Relaxed point defects in Na3Ag2YLu4O10 (R-3m)

Each is one defect in a periodic cell, named by the atoms that it adds and removes. Nearby atoms may have rearranged, and its site needn't be the most stable one. Unless it was free, the lattice is the bulk crystal's, which may come from another functional.

One interstitial He atom (Ag6HeLu12Na9O30Y3), relaxed in r2SCAN with the lattice free:
61
Lattice="5.0622 2.9225 0.0002 -10.1244 0 0 0 -1.9464 28.9034" pbc="T T T"
Na -6.747 0 0.038
Na -5.058 2.919 0.038
Na 1.687 2.919 0.038
O -3.372 1.944 1.606
O 0.002 1.944 1.606
O 3.377 1.945 1.606
Lu -5.06 0.969 2.756
Lu -1.685 0.969 2.757
Lu 1.689 0.969 2.756
O -6.747 -0.004 3.817
O -3.373 -0.005 3.817
O 0.002 -0.005 3.817
Ag -6.747 -0.002 5.885
Ag -3.373 -0.002 5.885
Ag 0.002 -0.002 5.885
O -6.747 0 7.953
O -3.373 0 7.953
O 0.002 0 7.953
Lu -5.06 0.974 9.014
Lu -1.685 0.974 9.014
Lu 1.689 0.974 9.014
O -3.373 1.948 10.165
O 0.002 1.948 10.165
O 3.377 1.949 10.165
Na -6.747 0.004 11.733
Na -3.373 0.004 11.733
Na 0.002 0.004 11.733
O -5.06 0.98 13.303
O -1.685 0.98 13.303
O 1.689 0.98 13.303
Y -8.435 -0.969 14.483
Y -5.06 -0.969 14.483
Y -1.685 -0.969 14.484
O -6.747 0.006 15.665
O -3.372 0.005 15.665
O 0.002 0.005 15.665
Na -5.057 0.98 17.235
Na -1.685 0.984 17.234
Na 1.687 0.98 17.235
O -8.435 -0.97 18.8
O -5.06 -0.97 18.8
O -1.685 -0.97 18.81
Lu -6.747 0.007 19.953
Lu -3.37 0.002 19.954
Lu -0.001 0.002 19.954
O -5.042 0.968 21.02
O -1.685 0.999 21.02
O 1.671 0.968 21.02
Ag -6.747 -1.539 23.083
Ag -4.709 0.776 23.083
Ag 1.338 0.776 23.083
He -1.685 -0.97 23.384
O -5.039 0.966 25.155
O -1.685 1.002 25.155
O 1.669 0.966 25.155
Lu -6.747 0.006 26.224
Lu -3.371 0.003 26.224
Lu 0 0.003 26.224
O -8.435 -0.971 27.378
O -5.06 -0.971 27.378
O -1.685 -0.971 27.366
